Relaxed crystal structures

CaMoN2 (R3m), relaxed in r2SCAN:
{"group": "R3m", "cell": {"a": 3.008, "c": 17.363}, "sites": [["Ca", "3a", 0, 0, 0.17], ["Mo", "3a", 0, 0, -0.0017], ["N", "3a", 0, 0, 0.7381], ["N", "3a", 0, 0, 0.5932]]}

CaMoN2 (P63mc), relaxed in r2SCAN:
{"group": "P6_3mc", "cell": {"a": 3.014, "c": 22.951}, "sites": [["Ca", "2b", "1/3", "2/3", 0.624], ["Ca", "2b", "1/3", "2/3", 0.8718], ["Mo", "2b", "1/3", "2/3", 0.001], ["Mo", "2a", 0, 0, 0.2487], ["N", "2a", 0, 0, 0.0552], ["N", "2a", 0, 0, 0.9456], ["N", "2b", "1/3", "2/3", 0.1943], ["N", "2b", "1/3", "2/3", 0.3032]]}

CaMoN2 (P-6m2), no spin, relaxed in r2SCAN:
{"group": "P-6m2", "cell": {"a": 3.003, "c": 5.725}, "sites": [["Ca", "1f", "2/3", "1/3", 0.5], ["Mo", "1c", "1/3", "2/3", 0], ["N", "2g", 0, 0, 0.2187]]}

CaWN2 (P63/mmc), relaxed in r2SCAN:
{"group": "P6_3/mmc", "cell": {"a": 3.007, "c": 22.889}, "sites": [["Ca", "2a", 0, 0, 0], ["Ca", "2b", 0, 0, 0.25], ["W", "4f", "1/3", "2/3", 0.6247], ["N", "4f", "1/3", "2/3", 0.0698], ["N", "4f", "1/3", "2/3", 0.1796]]}
